Relaxed structures: P21/c As2Se3(010) on F-43m InP(110)

1 cell of As2Se3(010) on 2 of InP(110), with [100] along [1-10]; the film is strained by −2.6% and −3.6% in the plane and +1.9% along its normal. The learned potential PET-MAD placed the film on the substrate, for up to three pairs of terminations. DFT then relaxed up to 6 Å on each side of the interface, with the rest of the substrate held and the rest of the film rigid, and the same atoms of each slab alone.

The strained slab of P21/c As2Se3(010) alone (20 As and 30 Se atoms), relaxed in r2SCAN+rVV10:
50
Lattice="4.162 0 0 0 11.772 0 0 0 38.4" pbc="T T F"
Se 0.163 1.921 7.428
Se 0.185 7.096 7.626
As 1.662 0.228 8.282
Se 2.34 4.531 8.475
As 1.698 8.784 8.484
As 3.795 2.899 9.545
Se 0.251 10.424 9.528
As 3.747 6.083 9.696
Se 2.256 1.228 10.36
Se 2.251 7.792 10.591
Se 1.835 4.252 12.466
Se 1.837 10.757 12.792
As 0.325 5.932 13.373
Se 3.825 1.578 13.583
As 0.28 9.121 13.625
As 2.361 3.244 14.595
Se 1.744 7.46 14.642
As 2.407 0.045 14.852
Se 3.916 4.876 15.435
Se 3.921 10.137 15.752
Se 4.133 1.897 17.558
Se 4.141 7.165 17.886
As 1.475 0.218 18.473
Se 2.149 4.57 18.669
As 1.533 8.796 18.735
As 3.616 2.908 19.688
Se 0.068 10.458 19.751
As 3.559 6.1 19.943
Se 2.056 1.28 20.531
Se 2.057 7.778 20.86
Se 1.835 4.252 22.641
Se 1.837 10.757 22.967
As 0.325 5.932 23.548
Se 3.825 1.578 23.758
As 0.28 9.121 23.8
As 2.361 3.244 24.77
Se 1.744 7.46 24.817
As 2.407 0.045 25.027
Se 3.916 4.876 25.611
Se 3.921 10.137 25.927
Se 0.141 1.889 27.807
Se 0.161 7.118 28.033
As 1.652 0.202 28.717
Se 2.3 4.53 28.902
As 1.703 8.778 28.881
As 3.774 2.892 29.923
Se 0.227 10.417 29.917
As 3.736 6.106 30.108
Se 2.235 1.231 30.786
Se 2.211 7.776 30.988
